Relaxed point defects in Sc2Ti2O7 (C2/m)

Each is one defect in a periodic cell, named by the atoms that it adds and removes. Nearby atoms may have rearranged, and its site needn't be the most stable one. Unless it was free, the lattice is the bulk crystal's, which may come from another functional.

Pd in place of one Sc atom (O112PdSc31Ti32, charge +2, atomic moments summing to 0.9 μB), loosely relaxed in r2SCAN:
176
Lattice="1.8537 8.8922 -10.1736 -1.8537 8.8922 10.1736 10.8751 0 10.1624" pbc="T T T"
Ti 3.044 8.877 -8.146
O 3.904 8.873 -6.456
Sc 4.089 7.204 -5.092
Sc 4.115 10.523 -5.06
O 2.192 7.323 -4.055
O 2.184 10.394 -4.072
O 1.093 4.445 -3.707
O 4.298 8.866 -3.716
O 1.106 13.319 -3.74
Ti 2.169 8.863 -3.067
Ti 8.567 8.893 -3.069
O 6.864 8.881 -2.494
O 3.635 13.327 -2.547
Ti 1.916 4.481 -2.043
Ti 5.122 8.884 -2.009
Ti 1.917 13.33 -2.016
O 3 8.884 -1.366
O 9.448 8.992 -1.354
O 1.861 6.03 -1.102
O 1.757 2.907 -0.966
O 5.087 7.342 -1.027
O 5.089 10.421 -1.017
O 1.898 11.792 -1.025
O 1.903 14.872 -1.018
Pd 0.04 2.873 -0.016
Sc 6.371 6.118 -0.007
Sc 3.184 7.231 -0.009
Sc 9.55 7.239 -0.008
Sc 3.174 10.557 -0.005
Sc 9.526 10.575 0.02
Sc 6.348 11.668 0.002
O 1.151 1.559 1.019
O 4.44 2.905 1.002
O 4.443 5.975 1.004
O 1.284 7.32 1.028
O 7.647 7.362 1.009
O 1.264 10.418 1.019
O 7.657 10.447 1.022
O 4.439 11.807 1.013
O 4.434 14.895 1.034
O 1.249 16.238 1.036
O 0.37 4.378 1.241
O 6.532 4.438 1.359
O 3.356 8.877 1.355
O 9.731 8.91 1.36
O 0.169 13.333 1.36
O 6.517 13.343 1.36
Ti 4.463 4.44 1.992
Ti 1.251 8.881 2.008
Ti 7.605 8.894 2.007
Ti 4.414 13.344 2.01
O 9.048 13.18 2.414
O 2.727 4.414 2.543
O 5.886 8.904 2.515
O 12.236 8.85 2.58
O 2.704 13.335 2.554
Ti 1.021 4.396 3.098
Ti 7.363 4.431 3.07
Ti 4.169 8.885 3.069
Ti 10.502 8.883 3.088
Ti 0.981 13.328 3.075
Ti 7.321 13.311 3.068
O 5.239 4.428 3.718
O 2.064 8.882 3.717
O 8.42 8.882 3.717
O 5.259 13.337 3.719
O 10.503 10.439 4.043
O 4.158 1.507 4.077
O 0.996 2.891 4.097
O 7.336 2.89 4.057
O 0.996 5.933 4.071
O 7.329 5.968 4.064
O 4.16 7.344 4.054
O 10.495 7.339 4.071
O 4.153 10.424 4.063
O 0.966 11.784 4.063
O 7.325 11.78 4.056
O 7.373 14.833 4.063
O 0.955 14.869 4.062
O 4.152 16.235 4.086
Sc 5.43 2.761 5.086
Sc 5.425 6.103 5.086
Sc 11.78 6.111 5.067
Sc 2.26 7.207 5.077
Sc 8.592 7.209 5.089
Sc 2.248 10.549 5.076
Sc 8.6 10.549 5.09
Sc 11.79 11.638 5.092
Sc 5.424 11.656 5.09
Sc 5.428 14.997 5.096
O 6.712 1.515 6.097
O 3.526 2.882 6.116
O 9.882 2.894 6.081
O 3.521 5.972 6.105
O 9.868 5.956 6.099
O 0.342 7.346 6.076
O 6.692 7.345 6.11
O 0.346 10.44 6.125
O 6.698 10.426 6.111
O 3.517 11.779 6.116
O 9.889 11.784 6.095
O 3.475 14.828 6.119
O 9.904 14.868 6.094
O 6.711 16.249 6.095
O 5.601 4.431 6.444
O 2.427 8.876 6.449
O 8.788 8.886 6.446
O 5.591 13.332 6.456
Ti 3.499 4.431 7.096
Ti 9.818 4.416 7.074
Ti 0.357 8.882 7.075
Ti 6.679 8.884 7.102
Ti 3.507 13.304 7.114
Ti 9.87 13.328 7.083
O 8.111 4.416 7.586
O -1.376 8.856 7.605
O 4.963 8.896 7.645
O 11.326 8.868 7.635
O 8.146 13.34 7.603
O 1.784 13.179 7.761
Ti 6.399 4.446 8.162
Ti 3.246 8.888 8.164
Ti 9.602 8.893 8.152
Ti 6.437 13.345 8.16
O 4.32 4.441 8.81
O 10.592 4.431 8.848
O 1.127 8.903 8.806
O 7.497 8.876 8.812
O 4.336 13.34 8.813
O 10.687 13.332 8.791
O 9.815 1.622 9.117
O 9.573 7.339 9.139
O 9.585 10.43 9.136
O 6.424 14.903 9.131
O 9.608 16.243 9.114
O 6.423 2.919 9.171
O 6.414 5.982 9.154
O 3.211 7.355 9.158
O 3.209 10.431 9.154
O 6.418 11.807 9.155
Sc 10.868 6.168 10.139
Sc 4.49 6.12 10.174
Sc 1.305 7.225 10.174
Sc 7.683 7.221 10.175
Sc 1.33 10.54 10.181
Sc 7.681 10.552 10.172
Sc 4.511 11.657 10.164
Sc 10.866 11.66 10.159
Sc 10.872 14.986 10.159
O 9.133 2.895 11.126
O 9.021 5.977 11.232
O 5.78 7.335 11.199
O 5.771 10.416 11.188
O 8.958 11.795 11.184
O 8.956 14.882 11.168
O 1.443 8.947 11.531
O 7.863 8.877 11.532
Ti 8.899 4.435 12.181
Ti 5.741 8.878 12.182
Ti 8.94 13.337 12.165
O 4.007 8.866 12.681
O 10.406 8.857 12.693
O 7.221 13.335 12.702
Ti 2.3 8.877 13.249
Ti 8.688 8.862 13.233
O 9.787 4.423 13.823
O 6.567 8.872 13.89
O 9.749 13.324 13.885
O 8.659 7.311 14.206
O 8.676 10.398 14.233
Sc 9.948 6.101 15.242
Sc 6.759 10.536 15.235
Sc 9.942 11.648 15.231
Sc 6.767 7.21 15.261
O 6.967 8.877 16.632
Ti 7.811 8.891 18.324

Rh in place of one Ti atom (O42RhSc12Ti11, charge -1, atomic moments summing to 1.9 μB), loosely relaxed in r2SCAN:
66
Lattice="-0.9268 8.8922 5.0868 -0.9268 -8.8922 5.0868 9.5466 4.4461 -0.0084" pbc="T T T"
O 4.428 2.944 0.992
O 1.377 1.843 1.155
O 3.364 -0.003 1.297
O 6.509 4.45 1.326
Rh 1.33 -0.001 1.812
Ti 4.445 4.474 2.002
O 9.044 4.45 2.375
O 5.832 -0.026 2.506
O 2.719 4.503 2.543
Ti 0.984 -4.46 3.043
Ti 7.43 4.449 3.006
Ti 0.996 4.457 3.048
Ti 4.092 -0.003 3.073
O 8.398 0.008 3.707
O 5.246 4.449 3.709
O 8.418 8.884 3.711
O 2.107 0.003 3.811
O 0.922 -6.036 3.97
O 4.155 -1.571 4.024
O 4.177 1.557 4.029
O 7.355 2.9 4.025
O 0.929 6.038 3.965
O 7.355 5.986 4.043
O 0.989 -2.972 4.109
O 7.357 -2.922 4.082
O 0.994 2.971 4.122
O 4.173 7.357 4.068
Sc 5.452 2.786 5.047
Sc 2.22 -7.184 5.074
Sc -0.93 -6.096 5.109
Sc 5.427 -2.775 5.072
Sc 2.236 -1.655 5.065
Sc 2.244 1.653 5.069
Sc 8.608 1.677 5.058
Sc 5.445 6.095 5.06
Sc 2.227 7.182 5.067
Sc 8.61 7.215 5.065
Sc 8.613 10.539 5.105
Sc 5.424 11.677 5.079
O 3.539 -2.865 6.12
O 0.326 -1.525 6.086
O 6.68 -1.514 6.09
O 0.331 1.526 6.097
O 6.705 1.563 6.101
O 3.555 2.866 6.11
O 3.508 5.925 6.052
O 6.69 7.33 6.109
O 6.675 10.41 6.096
O 0.455 7.051 6.233
O -0.773 -4.419 6.441
O -0.78 4.416 6.441
O 5.626 4.44 6.439
O 2.421 -0.005 6.477
Ti 0.324 -0.002 7.097
Ti 6.675 0.02 7.092
Ti 3.506 4.411 7.076
Ti 6.632 8.874 7.097
O 4.958 0.034 7.626
O 1.787 4.379 7.621
O 8.149 4.439 7.632
Ti 3.237 0.007 8.174
Ti 6.431 4.443 8.159
O 1.129 0.001 8.815
O 4.327 4.448 8.787
O 3.22 1.559 9.143
O 6.422 2.917 9.172

Rh in place of one Ti atom (O42RhSc12Ti11, charge -3), loosely relaxed in r2SCAN:
66
Lattice="-0.9268 8.8922 5.0868 -0.9268 -8.8922 5.0868 9.5466 4.4461 -0.0084" pbc="T T T"
O 4.417 3.008 0.988
O 3.503 -0.004 1.217
O 1.501 2.082 1.343
O 6.526 4.465 1.337
Rh 1.449 0.027 1.506
Ti 4.464 4.51 2.026
O 9.12 4.489 2.147
O 5.79 -0.045 2.61
O 2.731 4.622 2.557
Ti 7.581 4.463 2.933
Ti 0.984 -4.494 3.051
Ti 3.885 -0.007 3.072
Ti 1.007 4.472 3.061
O 8.401 -0.007 3.74
O 5.241 4.442 3.732
O 8.414 8.885 3.73
O 0.875 -6.099 3.937
O 0.881 6.073 3.946
O 4.115 -1.626 3.97
O 2.13 0.001 3.985
O 4.143 1.602 3.97
O 7.439 2.931 3.993
O 7.414 5.967 4.034
O 7.37 -2.919 4.105
O 4.198 7.341 4.098
O 1.028 -3.057 4.192
O 1.029 3.05 4.217
Sc 5.457 2.781 5.009
Sc 2.162 -7.186 5.132
Sc 5.433 -2.75 5.055
Sc 2.245 -1.665 5.103
Sc 2.252 1.658 5.109
Sc 8.62 1.657 5.055
Sc 5.459 6.071 5.075
Sc 2.162 7.183 5.123
Sc 8.605 7.239 5.088
Sc 5.432 11.675 5.119
Sc -0.856 -6.156 5.216
Sc -0.877 6.134 5.23
O 3.5 5.866 6.044
O 0.328 -1.531 6.095
O 6.678 -1.516 6.129
O 0.324 1.521 6.104
O 6.696 1.552 6.062
O 3.624 2.826 6.142
O 6.669 7.333 6.116
O 3.606 -2.806 6.173
O 6.654 10.411 6.168
O 0.551 6.865 6.395
O -0.789 -4.394 6.467
O 2.426 -0.002 6.541
O -0.776 4.392 6.462
O 5.652 4.429 6.465
Ti 0.345 -0.007 7.11
Ti 6.675 0.03 7.111
Ti 3.521 4.382 7.097
Ti 6.538 8.86 7.173
O -1.387 -0.023 7.648
O 4.961 0.057 7.641
O 1.805 4.269 7.653
Ti 3.233 0.004 8.234
Ti 6.455 4.435 8.202
O 1.159 -0.011 8.799
O 4.342 4.45 8.807
O 3.237 1.562 9.188
O 6.425 2.906 9.212

Rh in place of one Ti atom (O42RhSc12Ti11, charge -2, atomic moments summing to 0.9 μB), loosely relaxed in r2SCAN:
66
Lattice="-0.9268 8.8922 5.0868 -0.9268 -8.8922 5.0868 9.5466 4.4461 -0.0084" pbc="T T T"
O 4.415 2.971 0.991
O 3.414 -0.006 1.258
O 1.428 2.023 1.276
O 6.5 4.457 1.318
Rh 1.358 -0.002 1.654
Ti 4.438 4.5 2
O 9.055 4.444 2.258
O 5.818 -0.043 2.534
O 2.711 4.567 2.537
Ti 0.98 -4.476 3.039
Ti 0.989 4.466 3.04
Ti 7.481 4.451 2.962
Ti 4.038 -0.004 3.064
O 8.389 0.007 3.715
O 5.224 4.454 3.707
O 8.401 8.879 3.713
O 2.115 0.009 3.793
O 0.888 -6.068 3.946
O 0.896 6.059 3.937
O 4.147 -1.586 4.001
O 4.173 1.57 4.002
O 7.367 2.913 4.006
O 7.366 5.976 4.023
O 0.996 -3.017 4.147
O 7.375 -2.936 4.115
O 4.161 7.356 4.076
O 0.999 3.017 4.164
Sc 2.228 -1.643 5.038
Sc 2.235 1.643 5.041
Sc 8.598 1.675 5.046
Sc 5.447 2.796 5.025
Sc 2.167 -7.174 5.125
Sc 5.43 -2.768 5.066
Sc 5.432 6.085 5.052
Sc 2.175 7.17 5.105
Sc 8.596 7.215 5.059
Sc 5.418 11.67 5.089
Sc -0.895 -6.1 5.173
Sc -0.906 6.089 5.174
O 3.491 5.895 6.044
O 3.547 -2.838 6.116
O 0.317 -1.514 6.063
O 6.665 -1.507 6.109
O 0.321 1.516 6.077
O 6.681 1.571 6.086
O 3.558 2.852 6.099
O 6.667 7.315 6.105
O 6.66 10.401 6.12
O 0.498 6.885 6.332
O -0.804 -4.379 6.447
O -0.803 4.373 6.45
O 5.618 4.435 6.446
O 2.413 -0.003 6.477
Ti 0.319 -0.003 7.09
Ti 6.655 0.034 7.099
Ti 3.504 4.39 7.075
Ti 6.605 8.855 7.116
O 4.938 0.049 7.635
O 1.792 4.322 7.646
O 8.136 4.433 7.614
Ti 3.21 0.01 8.192
Ti 6.43 4.438 8.179
O 1.114 -0.003 8.806
O 4.332 4.444 8.788
O 3.211 1.559 9.16
O 6.432 2.918 9.201

Rh in place of one Ti atom (O112RhSc32Ti31, charge +1), relaxed in r2SCAN:
176
Lattice="1.8537 8.8922 -10.1736 -1.8537 8.8922 10.1736 10.8751 0 10.1624" pbc="T T T"
Rh 3.217 8.892 -8.2
O 3.865 8.892 -6.468
Sc 4.095 7.174 -5.042
Sc 4.096 10.609 -5.042
O 2.202 7.334 -4.05
O 2.204 10.451 -4.049
O 4.287 8.891 -3.754
O 1.11 4.437 -3.71
O 1.11 13.346 -3.709
Ti 2.178 8.892 -3.081
Ti 8.54 8.892 -3.089
O 6.817 8.892 -2.565
O 0.465 8.892 -2.549
Ti 1.919 4.425 -1.999
Ti 5.103 8.891 -2.026
Ti 1.919 13.357 -1.998
O 2.999 8.892 -1.38
O 9.355 8.891 -1.381
O 1.876 2.888 -0.967
O 1.906 5.97 -1.027
O 5.086 7.35 -1.038
O 5.087 10.43 -1.036
O 1.906 11.811 -1.029
O 1.877 14.894 -0.966
Sc 0.001 6.12 0.003
Sc 6.361 6.115 -0.011
Sc 3.182 7.224 -0.011
Sc 9.525 7.228 -0.014
Sc 3.182 10.559 -0.01
Sc 9.525 10.555 -0.013
Sc 0.001 11.663 0.002
Sc 6.36 11.668 -0.012
O 1.304 1.539 1.034
O 4.474 2.896 1.014
O 4.452 5.984 1.011
O 1.28 7.35 1.013
O 7.631 7.35 1.009
O 1.28 10.434 1.014
O 7.631 10.435 1.01
O 4.451 11.801 1.01
O 4.475 14.889 1.016
O 1.306 16.243 1.035
O 9.72 8.891 1.337
O 0.174 4.437 1.362
O 6.546 4.447 1.356
O 3.371 8.891 1.35
O 0.174 13.345 1.362
O 6.546 13.335 1.356
Ti 4.437 4.446 2
Ti 1.263 8.892 2.002
Ti 7.632 8.892 2.001
Ti 4.436 13.338 2.001
O 2.713 4.431 2.52
O -0.456 8.891 2.537
O 5.913 8.892 2.545
O 12.268 8.89 2.475
O 2.712 13.352 2.52
Ti 10.597 8.891 3.033
Ti 7.356 4.443 3.069
Ti 0.998 4.451 3.07
Ti 4.192 8.891 3.061
Ti 0.997 13.33 3.07
Ti 7.356 13.339 3.069
O 5.244 4.445 3.714
O 2.075 8.892 3.711
O 8.46 8.892 3.702
O 5.244 13.338 3.714
O 10.547 7.348 4.042
O 10.548 10.433 4.043
O 7.346 11.797 4.048
O 4.134 1.52 4.088
O 0.983 2.907 4.057
O 7.327 2.901 4.057
O 0.987 5.987 4.062
O 7.347 5.984 4.05
O 4.163 7.348 4.05
O 4.163 10.433 4.051
O 0.986 11.793 4.06
O 0.983 14.873 4.059
O 7.327 14.88 4.059
O 4.131 16.26 4.086
Sc 5.429 2.786 5.089
Sc -0.927 6.117 5.086
Sc 5.444 6.123 5.074
Sc 11.799 6.112 5.071
Sc 2.26 7.23 5.073
Sc 8.636 7.227 5.053
Sc 2.259 10.553 5.074
Sc 8.636 10.556 5.054
Sc -0.927 11.666 5.085
Sc 5.444 11.66 5.073
Sc 11.799 11.671 5.07
Sc 5.429 14.997 5.089
O 6.705 1.541 6.096
O 3.509 2.94 6.114
O 9.891 2.908 6.088
O 3.538 6.016 6.117
O 9.895 5.982 6.084
O 0.347 7.354 6.108
O 6.728 7.352 6.087
O 0.348 10.431 6.11
O 6.729 10.432 6.088
O 3.537 11.769 6.114
O 9.895 11.803 6.082
O 3.509 14.845 6.116
O 9.891 14.877 6.089
O 6.703 16.245 6.094
O 5.613 4.451 6.441
O 2.441 8.891 6.438
O 8.815 8.891 6.432
O 5.613 13.332 6.441
Ti 9.871 4.446 7.074
Ti 3.507 4.484 7.108
Ti 0.328 8.892 7.095
Ti 6.722 8.892 7.071
Ti 3.507 13.3 7.108
Ti 9.872 13.337 7.074
O 8.156 4.439 7.612
O -1.387 8.892 7.649
O 4.994 8.892 7.596
O 8.156 13.343 7.612
O 1.788 4.507 7.66
O 1.788 13.276 7.66
Ti 6.439 4.442 8.149
Ti 3.287 8.891 8.123
Ti 9.621 8.891 8.146
Ti 6.439 13.339 8.148
O 10.678 4.439 8.801
O 4.33 4.456 8.807
O 1.168 8.892 8.802
O 7.52 8.891 8.793
O 4.331 13.328 8.807
O 10.678 13.345 8.802
O 9.587 1.537 9.136
O 6.405 2.899 9.129
O 6.432 5.978 9.149
O 3.266 7.348 9.122
O 9.606 7.348 9.135
O 3.266 10.434 9.124
O 9.606 10.434 9.136
O 6.431 11.803 9.148
O 6.406 14.881 9.13
O 9.587 16.244 9.135
Sc 10.795 2.817 10.139
Sc 1.398 7.203 10.11
Sc 1.397 10.58 10.11
Sc 10.796 14.966 10.14
Sc 4.534 6.107 10.171
Sc 7.704 7.225 10.158
Sc 7.704 10.558 10.159
Sc 4.534 11.676 10.17
O 8.935 2.931 11.167
O 8.976 6.001 11.197
O 5.796 7.353 11.188
O 5.796 10.431 11.189
O 8.975 11.784 11.195
O 8.936 14.853 11.169
O 1.504 8.892 11.533
O 7.878 8.891 11.525
Ti 8.938 4.462 12.184
Ti 5.793 8.892 12.171
Ti 8.937 13.321 12.184
O 7.225 4.469 12.72
O 4.05 8.89 12.7
O 7.225 13.315 12.719
Ti 8.703 8.891 13.235
Ti 2.365 8.89 13.263
O 9.768 4.451 13.888
O 6.582 8.892 13.884
O 9.768 13.332 13.888
O 8.674 7.353 14.227
O 8.675 10.427 14.228
Sc 6.761 7.22 15.243
Sc 6.761 10.563 15.244
O 6.947 8.891 16.606
Ti 7.758 8.891 18.313

Rh in place of one Ti atom (O112RhSc32Ti31, charge +3, atomic moments summing to 1.8 μB), relaxed in r2SCAN:
176
Lattice="1.8537 8.8922 -10.1736 -1.8537 8.8922 10.1736 10.8751 0 10.1624" pbc="T T T"
Rh 3.163 8.892 -8.19
O 1.427 8.889 -7.729
O 3.805 8.892 -6.503
Sc 0.955 6.088 -5.068
Sc 0.957 11.695 -5.068
Sc 4.105 7.136 -4.992
Sc 4.107 10.648 -4.993
O 2.219 7.322 -4.032
O 2.222 10.466 -4.028
O 4.292 8.892 -3.772
O 1.121 4.441 -3.7
O 1.121 13.342 -3.7
Ti 2.186 8.893 -3.072
Ti 8.541 8.892 -3.1
O 6.819 8.892 -2.576
Ti 1.926 4.42 -1.984
Ti 5.112 8.891 -2.033
Ti 1.926 13.363 -1.983
O 3.004 8.892 -1.382
O 9.355 8.891 -1.387
O 1.913 5.968 -1.035
O 5.092 7.352 -1.044
O 5.091 10.429 -1.042
O 1.913 11.815 -1.036
O 1.866 2.888 -0.906
O 1.868 14.895 -0.904
Sc 0.008 6.138 0.01
Sc 6.36 6.107 -0.027
Sc 3.195 7.22 -0.01
Sc 9.527 7.215 -0.045
Sc 3.195 10.563 -0.009
Sc 9.526 10.568 -0.046
Sc 0.007 11.646 0.009
Sc 6.359 11.676 -0.028
O 1.262 1.512 1.043
O 4.499 2.861 1.04
O 4.458 5.968 0.999
O 1.295 7.351 1.009
O 7.634 7.373 0.98
O 1.294 10.433 1.009
O 7.633 10.413 0.981
O 4.457 11.818 0.997
O 4.5 14.924 1.041
O 1.265 16.268 1.048
O 3.383 8.892 1.35
O 9.777 8.892 1.331
O 0.175 4.438 1.359
O 6.556 4.448 1.352
O 0.175 13.345 1.36
O 6.555 13.335 1.352
Ti 4.444 4.435 1.999
Ti 1.269 8.892 1.999
Ti 7.576 8.893 1.972
Ti 4.444 13.349 1.999
O 2.716 4.406 2.505
O -0.449 8.891 2.529
O 2.716 13.377 2.506
O 5.912 8.891 2.579
Ti 1.006 4.444 3.065
Ti 7.357 4.443 3.066
Ti 4.162 8.891 3.072
Ti 10.388 8.889 3.09
Ti 1.005 13.337 3.066
Ti 7.357 13.337 3.066
O 5.243 4.45 3.714
O 2.081 8.892 3.712
O 8.498 8.892 3.683
O 5.243 13.332 3.714
O 0.986 2.882 4.039
O 7.344 6.001 4.035
O 4.157 7.345 4.045
O 10.617 7.363 4.014
O 4.158 10.435 4.047
O 10.624 10.413 4.017
O 7.343 11.777 4.031
O 0.986 14.897 4.043
O 4.112 1.5 4.108
O 7.322 2.906 4.056
O 0.999 5.974 4.066
O 0.998 11.805 4.063
O 7.323 14.873 4.059
O 4.11 16.281 4.106
Sc 5.436 2.793 5.095
Sc -0.92 6.126 5.08
Sc 5.441 6.127 5.067
Sc 2.258 7.227 5.076
Sc 8.61 7.199 5.088
Sc 2.258 10.556 5.076
Sc 8.61 10.583 5.088
Sc -0.92 11.658 5.08
Sc 5.442 11.656 5.066
Sc 5.434 14.99 5.094
O 9.903 5.98 6.048
O 9.904 11.807 6.043
O 6.707 1.543 6.09
O 9.897 2.91 6.083
O 3.509 2.97 6.125
O 3.553 6.043 6.134
O 6.743 7.346 6.091
O 0.349 7.356 6.113
O 0.351 10.431 6.117
O 6.745 10.441 6.094
O 3.552 11.743 6.131
O 3.508 14.817 6.127
O 9.898 14.877 6.086
O 6.705 16.243 6.087
O 5.616 4.459 6.436
O 2.441 8.891 6.443
O 8.818 8.891 6.418
O 5.615 13.325 6.436
Ti 9.875 4.447 7.057
Ti 3.513 4.515 7.12
Ti 0.333 8.893 7.101
Ti 6.734 8.892 7.076
Ti 3.513 13.27 7.12
Ti 9.876 13.338 7.056
O 8.164 4.454 7.593
O 5.005 8.893 7.592
O 11.341 8.892 7.589
O 8.165 13.328 7.594
O 1.794 4.562 7.688
O -1.377 8.894 7.669
O 1.793 13.223 7.687
Ti 6.448 4.455 8.14
Ti 3.298 8.892 8.113
Ti 9.629 8.891 8.142
Ti 6.449 13.326 8.14
O 4.341 4.467 8.809
O 10.675 4.45 8.793
O 1.178 8.892 8.821
O 7.534 8.891 8.786
O 4.341 13.316 8.809
O 10.676 13.335 8.793
O 9.581 1.544 9.126
O 6.411 2.911 9.12
O 6.445 5.984 9.144
O 3.274 7.341 9.113
O 9.618 7.351 9.129
O 3.273 10.443 9.113
O 9.617 10.431 9.13
O 6.444 11.796 9.142
O 6.414 14.869 9.123
O 9.584 16.241 9.128
Sc 10.754 2.869 10.101
Sc 1.437 7.189 10.087
Sc 1.435 10.594 10.087
Sc 10.756 14.914 10.103
Sc 4.558 6.109 10.179
Sc 7.718 7.224 10.155
Sc 7.718 10.559 10.155
Sc 4.557 11.674 10.178
O 8.929 2.935 11.167
O 8.987 6.008 11.205
O 5.814 7.35 11.19
O 5.813 10.434 11.192
O 8.986 11.777 11.203
O 8.93 14.851 11.169
O 7.879 8.891 11.526
O 1.406 8.892 11.579
Ti 8.94 4.469 12.192
Ti 5.826 8.892 12.159
Ti 8.94 13.315 12.192
O 7.232 4.466 12.734
O 4.047 8.89 12.656
O 7.232 13.317 12.735
Ti 8.715 8.89 13.236
Ti 2.405 8.891 13.269
O 9.779 4.447 13.894
O 6.578 8.892 13.88
O 9.778 13.335 13.894
O 8.677 7.353 14.225
O 8.679 10.425 14.229
Sc 6.76 7.22 15.236
Sc 6.761 10.563 15.237
O 6.953 8.891 16.602
Ti 7.762 8.892 18.303

Rh in place of one Ti atom (O112RhSc32Ti31, atomic moments summing to 0.9 μB), loosely relaxed in r2SCAN:
176
Lattice="1.8537 8.8922 -10.1736 -1.8537 8.8922 10.1736 10.8751 0 10.1624" pbc="T T T"
Rh 3.232 8.886 -8.154
O 1.411 8.886 -7.615
O 3.928 8.9 -6.329
Sc 4.104 7.212 -5.043
Sc 4.104 10.577 -5.04
O 2.201 7.342 -4.036
O 2.201 10.443 -4.033
O 1.111 4.448 -3.727
O 4.287 8.892 -3.691
O 1.11 13.335 -3.729
Ti 2.183 8.892 -3.055
Ti 8.54 8.893 -3.086
O 0.465 8.891 -2.525
O 6.823 8.892 -2.546
Ti 1.925 4.457 -2.016
Ti 5.11 8.891 -1.993
Ti 1.926 13.32 -2.02
O 9.354 8.893 -1.381
O 2.998 8.891 -1.345
O 1.906 2.924 -1.011
O 1.907 5.99 -1.02
O 5.088 7.346 -1.013
O 5.089 10.435 -1.011
O 1.905 11.788 -1.023
O 1.909 14.851 -1.016
Sc 0.001 6.109 0.005
Sc 6.362 6.107 0
Sc 3.182 7.219 0.007
Sc 9.531 7.231 -0.017
Sc 3.181 10.563 0.007
Sc 9.532 10.553 -0.016
Sc 0.002 11.672 0.004
Sc 6.363 11.676 0
O 1.265 1.444 0.844
O 1.254 16.353 0.812
O 4.457 2.895 1.004
O 4.453 5.976 1.025
O 1.273 7.348 1.027
O 7.633 7.348 1.015
O 1.274 10.436 1.029
O 7.635 10.437 1.016
O 4.451 11.809 1.024
O 4.457 14.888 1.002
O 9.724 8.891 1.332
O 0.183 4.424 1.359
O 6.545 4.438 1.359
O 3.366 8.891 1.361
O 6.545 13.346 1.359
O 0.184 13.36 1.358
Ti 4.437 4.432 2.006
Ti 1.257 8.892 2.012
Ti 7.635 8.892 2.004
Ti 4.437 13.353 2.004
O 2.715 4.424 2.532
O -0.463 8.892 2.544
O 5.911 8.892 2.54
O 2.715 13.362 2.531
Ti 10.611 8.89 3.036
Ti 0.998 4.436 3.073
Ti 7.364 4.445 3.068
Ti 4.193 8.892 3.065
Ti 7.363 13.339 3.068
Ti 0.998 13.351 3.072
O 5.253 4.448 3.717
O 2.074 8.893 3.717
O 8.443 8.892 3.709
O 5.252 13.338 3.717
O 10.526 7.339 4.047
O 10.53 10.441 4.047
O 4.164 1.549 4.078
O 0.987 2.896 4.062
O 7.344 2.907 4.059
O 0.986 5.978 4.059
O 7.349 5.986 4.052
O 4.165 7.351 4.053
O 4.167 10.433 4.054
O 0.987 11.81 4.06
O 7.347 11.798 4.051
O 0.986 14.898 4.053
O 7.344 14.877 4.06
O 4.159 16.237 4.077
Sc 5.441 2.789 5.09
Sc -0.926 6.107 5.079
Sc 5.444 6.122 5.077
Sc 11.8 6.129 5.067
Sc 2.259 7.223 5.072
Sc 8.634 7.229 5.061
Sc 2.259 10.563 5.071
Sc 8.634 10.555 5.06
Sc -0.925 11.678 5.079
Sc 5.444 11.663 5.077
Sc 11.801 11.655 5.066
Sc 5.438 14.996 5.089
O 6.713 1.544 6.103
O 3.54 2.918 6.127
O 9.895 2.91 6.089
O 3.534 5.999 6.104
O 9.896 5.991 6.098
O 0.349 7.352 6.096
O 6.722 7.355 6.092
O 0.35 10.435 6.096
O 6.724 10.432 6.092
O 3.533 11.788 6.103
O 9.894 11.793 6.094
O 3.537 14.869 6.127
O 9.894 14.874 6.088
O 6.709 16.244 6.099
O 5.624 4.459 6.447
O 2.444 8.893 6.426
O 8.815 8.892 6.44
O 5.622 13.327 6.446
Ti 3.516 4.465 7.102
Ti 9.874 4.451 7.078
Ti 0.331 8.893 7.079
Ti 6.716 8.893 7.08
Ti 3.514 13.321 7.102
Ti 9.873 13.332 7.076
O 8.158 4.445 7.619
O 1.794 4.45 7.629
O -1.386 8.892 7.626
O 4.991 8.893 7.598
O 1.793 13.329 7.632
O 8.156 13.337 7.617
Ti 3.276 8.892 8.124
Ti 6.441 4.45 8.157
Ti 9.618 8.891 8.157
Ti 6.44 13.334 8.156
O 4.331 4.456 8.81
O 10.688 4.451 8.792
O 1.173 8.892 8.778
O 7.514 8.892 8.802
O 4.33 13.329 8.809
O 10.687 13.328 8.789
O 9.574 1.551 9.106
O 6.409 2.908 9.141
O 3.258 7.353 9.12
O 9.602 7.35 9.149
O 3.259 10.429 9.123
O 9.603 10.431 9.15
O 6.424 11.795 9.15
O 6.41 14.874 9.141
O 9.569 16.226 9.098
O 6.426 5.988 9.152
Sc 10.833 2.779 10.13
Sc 1.349 7.215 10.109
Sc 1.352 10.566 10.115
Sc 10.831 15.001 10.123
Sc 4.517 6.118 10.168
Sc 7.697 7.226 10.169
Sc 7.697 10.558 10.169
Sc 4.518 11.666 10.168
O 8.956 2.906 11.167
O 8.972 5.985 11.191
O 5.784 7.356 11.193
O 5.784 10.429 11.194
O 8.971 11.801 11.189
O 8.957 14.878 11.165
O 1.519 8.888 11.542
O 7.873 8.892 11.531
Ti 8.947 4.44 12.171
Ti 5.759 8.892 12.185
Ti 8.947 13.345 12.17
O 7.229 4.45 12.706
O 4.033 8.89 12.722
O 7.229 13.335 12.705
Ti 8.693 8.892 13.239
Ti 2.325 8.894 13.281
O 9.769 4.442 13.878
O 6.581 8.893 13.889
O 9.769 13.344 13.878
O 8.673 7.35 14.225
O 8.675 10.434 14.226
Sc 6.765 7.222 15.249
Sc 6.766 10.563 15.249
O 6.947 8.892 16.605
Ti 7.762 8.891 18.308
